Relaxed surfaces of GaAl3Ni4 (P4/mmm)

Miller indices refer to the conventional cell with roughly a = 2.9 Å, c = 11.4 Å. A slab's termination, or an adsorbate's site, needn't be the most stable one. Unless it was free, the lattice is the bulk crystal's, which may come from another functional.

A (110) slab (12 Al, 4 Ga and 16 Ni atoms), relaxed in RPBE:
32
Lattice="4.1413 0 0 0 11.6517 0 0 0 20.1919" pbc="T T F"
Ga 2.071 0 6.728
Al 2.071 5.826 6.946
Al 2.071 2.915 6.954
Al 2.071 8.736 6.954
Ni 0 1.451 7.067
Ni 0 4.366 7.091
Ni 0 7.286 7.091
Ni 0 10.201 7.067
Ga 0 0 9.025
Al 0 2.908 9.041
Al 0 5.826 9.042
Al 0 8.743 9.041
Ni 2.071 1.457 9.102
Ni 2.071 4.365 9.111
Ni 2.071 7.286 9.111
Ni 2.071 10.195 9.102
Ni 0 1.457 11.09
Ni 0 4.365 11.081
Al 2.071 5.826 11.15
Ni 0 7.286 11.081
Ni 0 10.195 11.09
Ga 2.071 0 11.166
Al 2.071 2.908 11.151
Al 2.071 8.743 11.151
Ni 2.071 1.451 13.125
Ni 2.071 4.366 13.101
Ni 2.071 7.286 13.101
Ni 2.071 10.201 13.125
Al 0 2.915 13.238
Al 0 5.826 13.246
Al 0 8.736 13.238
Ga 0 0 13.464

A (110) slab with H added as an adsorbate (24 Al, 8 Ga, 1 H and 32 Ni atoms), relaxed in RPBE with the first 32 atoms held:
65
Lattice="8.2825 0 0 0 11.6517 0 0 0 20.1919" pbc="T T F"
Ga 2.071 0 5.478
Ga 6.212 0 5.478
Al 2.071 2.915 5.704
Al 6.212 2.915 5.704
Al 2.071 5.826 5.696
Al 6.212 5.826 5.696
Al 2.071 8.736 5.704
Al 6.212 8.736 5.704
Ni 0 1.451 5.817
Ni 4.141 1.451 5.817
Ni 0 4.366 5.841
Ni 4.141 4.366 5.841
Ni 0 7.286 5.841
Ni 4.141 7.286 5.841
Ni 0 10.201 5.817
Ni 4.141 10.201 5.817
Ga 0 0 7.775
Ga 4.141 0 7.775
Al 0 2.908 7.791
Al 4.141 2.908 7.791
Al 0 5.826 7.792
Al 4.141 5.826 7.792
Al 0 8.743 7.791
Al 4.141 8.743 7.791
Ni 2.071 1.457 7.852
Ni 6.212 1.457 7.852
Ni 2.071 4.365 7.861
Ni 6.212 4.365 7.861
Ni 2.071 7.286 7.861
Ni 6.212 7.286 7.861
Ni 2.071 10.195 7.852
Ni 6.212 10.195 7.852
Ni 0.006 1.457 9.834
Ni 4.137 1.458 9.833
Ni 0.006 4.368 9.831
Ni 4.137 4.366 9.831
Ni 0.008 7.288 9.846
Ni 4.138 7.292 9.842
Ga 6.213 0.007 9.912
Al 2.071 2.908 9.909
Al 6.213 2.91 9.9
Al 2.072 5.833 9.914
Al 6.213 5.818 9.894
Al 2.07 8.743 9.865
Al 6.216 8.743 9.89
Ni 0.008 10.192 9.854
Ni 4.137 10.188 9.85
Ga 2.073 11.639 9.94
Ni 6.208 7.259 11.847
Ni 2.072 1.443 11.883
Ni 6.215 1.461 11.873
Ni 2.072 4.374 11.857
Ni 6.213 4.359 11.852
Ni 2.064 7.365 11.892
Ni 2.062 10.109 11.922
Ni 6.207 10.223 11.871
Al 0.005 2.915 11.989
Al 4.139 2.915 11.989
Al 0.006 5.823 12
Al 4.136 5.82 11.994
Al 4.21 8.734 11.96
Al 8.212 8.734 11.964
Ga 0.004 0.003 12.207
Ga 4.137 0.009 12.196
H 2.38 8.741 12.859

A (110) slab with H added as an adsorbate (24 Al, 8 Ga, 1 H and 32 Ni atoms), relaxed in RPBE with the first 32 atoms held:
65
Lattice="8.2825 0 0 0 11.6517 0 0 0 20.1919" pbc="T T F"
Ga 2.071 0 5.478
Ga 6.212 0 5.478
Al 2.071 2.915 5.704
Al 6.212 2.915 5.704
Al 2.071 5.826 5.696
Al 6.212 5.826 5.696
Al 2.071 8.736 5.704
Al 6.212 8.736 5.704
Ni 0 1.451 5.817
Ni 4.141 1.451 5.817
Ni 0 4.366 5.841
Ni 4.141 4.366 5.841
Ni 0 7.286 5.841
Ni 4.141 7.286 5.841
Ni 0 10.201 5.817
Ni 4.141 10.201 5.817
Ga 0 0 7.775
Ga 4.141 0 7.775
Al 0 2.908 7.791
Al 4.141 2.908 7.791
Al 0 5.826 7.792
Al 4.141 5.826 7.792
Al 0 8.743 7.791
Al 4.141 8.743 7.791
Ni 2.071 1.457 7.852
Ni 6.212 1.457 7.852
Ni 2.071 4.365 7.861
Ni 6.212 4.365 7.861
Ni 2.071 7.286 7.861
Ni 6.212 7.286 7.861
Ni 2.071 10.195 7.852
Ni 6.212 10.195 7.852
Ni 0.001 1.455 9.842
Ni 4.136 1.453 9.832
Ni 8.265 4.366 9.824
Ni 0.001 7.292 9.834
Ni 4.136 7.292 9.828
Ni 4.149 10.194 9.838
Ni 8.276 10.192 9.836
Ga 6.212 0.002 9.923
Al 2.059 2.909 9.908
Al 6.197 2.907 9.893
Ni 4.105 4.365 9.866
Al 2.06 5.827 9.908
Al 6.198 5.827 9.891
Al 6.212 8.741 9.902
Al 2.071 8.751 9.895
Ga 2.069 11.639 9.909
Ni 6.2 4.366 11.827
Ni 2.079 7.323 11.843
Ni 2.082 1.415 11.862
Ni 6.228 1.46 11.882
Ni 2.064 4.363 11.911
Ni 6.221 7.286 11.856
Ni 2.078 10.195 11.881
Ni 6.22 10.197 11.876
Al 4.15 2.901 11.984
Al 8.279 2.919 11.971
Al 4.148 5.838 11.987
Al 8.278 5.826 11.973
Al 0.004 8.742 11.999
Al 4.153 8.74 11.993
Ga 0.006 11.643 12.213
Ga 4.155 11.647 12.203
H 0.988 4.358 13.065

A (110) slab with CH3 added as an adsorbate (24 Al, 1 C, 8 Ga, 3 H and 32 Ni atoms), relaxed in RPBE with the first 32 atoms held:
68
Lattice="8.2825 0 0 0 11.6517 0 0 0 20.1919" pbc="T T F"
Ga 2.071 0 5.478
Ga 6.212 0 5.478
Al 2.071 2.915 5.704
Al 6.212 2.915 5.704
Al 2.071 5.826 5.696
Al 6.212 5.826 5.696
Al 2.071 8.736 5.704
Al 6.212 8.736 5.704
Ni 0 1.451 5.817
Ni 4.141 1.451 5.817
Ni 0 4.366 5.841
Ni 4.141 4.366 5.841
Ni 0 7.286 5.841
Ni 4.141 7.286 5.841
Ni 0 10.201 5.817
Ni 4.141 10.201 5.817
Ga 0 0 7.775
Ga 4.141 0 7.775
Al 0 2.908 7.791
Al 4.141 2.908 7.791
Al 0 5.826 7.792
Al 4.141 5.826 7.792
Al 0 8.743 7.791
Al 4.141 8.743 7.791
Ni 2.071 1.457 7.852
Ni 6.212 1.457 7.852
Ni 2.071 4.365 7.861
Ni 6.212 4.365 7.861
Ni 2.071 7.286 7.861
Ni 6.212 7.286 7.861
Ni 2.071 10.195 7.852
Ni 6.212 10.195 7.852
Ni 4.142 1.446 9.807
Ni 4.142 4.384 9.799
Ni 0 7.293 9.815
Ni 4.14 7.29 9.835
Ni 0 10.186 9.82
Ni 4.14 10.188 9.847
Ni 0 1.505 9.948
Al 2.079 2.913 9.91
Al 6.204 2.912 9.911
Ni 0 4.329 9.913
Al 2.065 5.834 9.88
Al 6.217 5.835 9.88
Al 2.071 8.741 9.894
Al 6.21 8.741 9.894
Ga 2.063 11.643 9.89
Ga 6.219 11.642 9.889
Ni 2.097 1.414 11.833
Ni 6.185 1.412 11.833
Ni 2.087 4.409 11.814
Ni 6.195 4.41 11.813
Ni 2.074 7.289 11.843
Ni 6.205 7.29 11.843
Al 4.141 2.922 11.948
Ni 2.077 10.194 11.864
Ni 6.201 10.192 11.863
Al 4.14 5.828 11.996
Al 8.28 5.864 11.963
Al 4.139 8.734 11.995
Al 8.281 8.738 11.984
Ga 8.28 11.613 12.121
Ga 4.14 11.647 12.2
Al 8.281 2.925 12.321
C 0.017 2.94 14.364
H 0.532 2.046 14.741
H 0.549 3.83 14.73
H 7.272 2.952 14.755

A (110) slab with CH3 added as an adsorbate (24 Al, 1 C, 8 Ga, 3 H and 32 Ni atoms), relaxed in RPBE with the first 32 atoms held:
68
Lattice="8.2825 0 0 0 11.6517 0 0 0 20.1919" pbc="T T F"
Ga 2.071 0 5.478
Ga 6.212 0 5.478
Al 2.071 2.915 5.704
Al 6.212 2.915 5.704
Al 2.071 5.826 5.696
Al 6.212 5.826 5.696
Al 2.071 8.736 5.704
Al 6.212 8.736 5.704
Ni 0 1.451 5.817
Ni 4.141 1.451 5.817
Ni 0 4.366 5.841
Ni 4.141 4.366 5.841
Ni 0 7.286 5.841
Ni 4.141 7.286 5.841
Ni 0 10.201 5.817
Ni 4.141 10.201 5.817
Ga 0 0 7.775
Ga 4.141 0 7.775
Al 0 2.908 7.791
Al 4.141 2.908 7.791
Al 0 5.826 7.792
Al 4.141 5.826 7.792
Al 0 8.743 7.791
Al 4.141 8.743 7.791
Ni 2.071 1.457 7.852
Ni 6.212 1.457 7.852
Ni 2.071 4.365 7.861
Ni 6.212 4.365 7.861
Ni 2.071 7.286 7.861
Ni 6.212 7.286 7.861
Ni 2.071 10.195 7.852
Ni 6.212 10.195 7.852
Ni 4.122 4.372 9.845
Ni 4.121 7.284 9.83
Ni 8.276 7.292 9.821
Ni 4.113 10.194 9.834
Ni 8.278 10.189 9.824
Ni 4.115 1.453 9.86
Ni 8.271 1.466 9.861
Al 2.057 2.913 9.886
Al 6.195 2.908 9.884
Ni 8.271 4.356 9.855
Al 2.056 5.811 9.926
Al 6.198 5.84 9.883
Al 2.059 8.742 9.902
Al 6.197 8.742 9.893
Ga 6.194 11.636 9.898
Ga 2.053 0.026 9.968
Ni 6.214 4.407 11.83
Ni 6.187 7.303 11.848
Ni 6.209 1.413 11.852
Al 4.227 2.923 11.926
Ni 2.072 4.312 11.922
Ni 2.051 7.289 11.858
Ni 2.051 10.182 11.883
Ni 6.177 10.173 11.867
Ni 2.071 1.562 11.968
Al 8.208 2.914 11.973
Al 4.126 5.835 11.993
Al 8.261 5.861 11.961
Al 4.115 8.732 11.994
Al 8.264 8.735 11.991
Ga 8.257 11.606 12.137
Ga 4.121 11.64 12.194
C 1.375 2.889 13.669
H 1.907 3.797 14.017
H 1.927 2.014 14.065
H 0.401 2.888 14.196

A (110) slab with CH3 added as an adsorbate (24 Al, 1 C, 8 Ga, 3 H and 32 Ni atoms), relaxed in RPBE with the first 32 atoms held:
68
Lattice="8.2825 0 0 0 11.6517 0 0 0 20.1919" pbc="T T F"
Ga 2.071 0 5.478
Ga 6.212 0 5.478
Al 2.071 2.915 5.704
Al 6.212 2.915 5.704
Al 2.071 5.826 5.696
Al 6.212 5.826 5.696
Al 2.071 8.736 5.704
Al 6.212 8.736 5.704
Ni 0 1.451 5.817
Ni 4.141 1.451 5.817
Ni 0 4.366 5.841
Ni 4.141 4.366 5.841
Ni 0 7.286 5.841
Ni 4.141 7.286 5.841
Ni 0 10.201 5.817
Ni 4.141 10.201 5.817
Ga 0 0 7.775
Ga 4.141 0 7.775
Al 0 2.908 7.791
Al 4.141 2.908 7.791
Al 0 5.826 7.792
Al 4.141 5.826 7.792
Al 0 8.743 7.791
Al 4.141 8.743 7.791
Ni 2.071 1.457 7.852
Ni 6.212 1.457 7.852
Ni 2.071 4.365 7.861
Ni 6.212 4.365 7.861
Ni 2.071 7.286 7.861
Ni 6.212 7.286 7.861
Ni 2.071 10.195 7.852
Ni 6.212 10.195 7.852
Ni 4.102 1.461 9.834
Ni 8.273 1.469 9.811
Ni 4.127 4.369 9.833
Ni 8.262 4.361 9.821
Ni 4.126 7.274 9.821
Ga 6.179 0.016 9.892
Al 2.053 2.914 9.898
Al 6.19 2.909 9.891
Al 2.053 5.814 9.88
Al 6.201 5.822 9.89
Ni 8.275 7.306 9.875
Al 2.049 8.748 9.908
Al 6.187 8.742 9.889
Ni 4.101 10.198 9.859
Ni 8.254 10.182 9.879
Ga 2.044 11.62 9.978
Ni 6.181 4.352 11.845
Ni 2.078 7.214 11.816
Ni 6.21 7.271 11.84
Ni 6.165 10.229 11.836
Ni 2.035 1.492 11.876
Ni 6.15 1.482 11.862
Ni 2.044 4.376 11.853
Al 4.171 8.711 11.931
Al 4.102 2.927 11.997
Al 8.251 2.925 11.99
Al 4.135 5.82 12.002
Al 8.249 5.799 11.977
Ni 2.021 10.102 12.009
Ga 8.22 0.074 12.081
Al 8.217 8.751 12.054
Ga 4.095 0.013 12.197
C 1.125 9.125 13.834
H 1.845 9.92 14.117
H 1.515 8.177 14.225
H 0.197 9.376 14.377
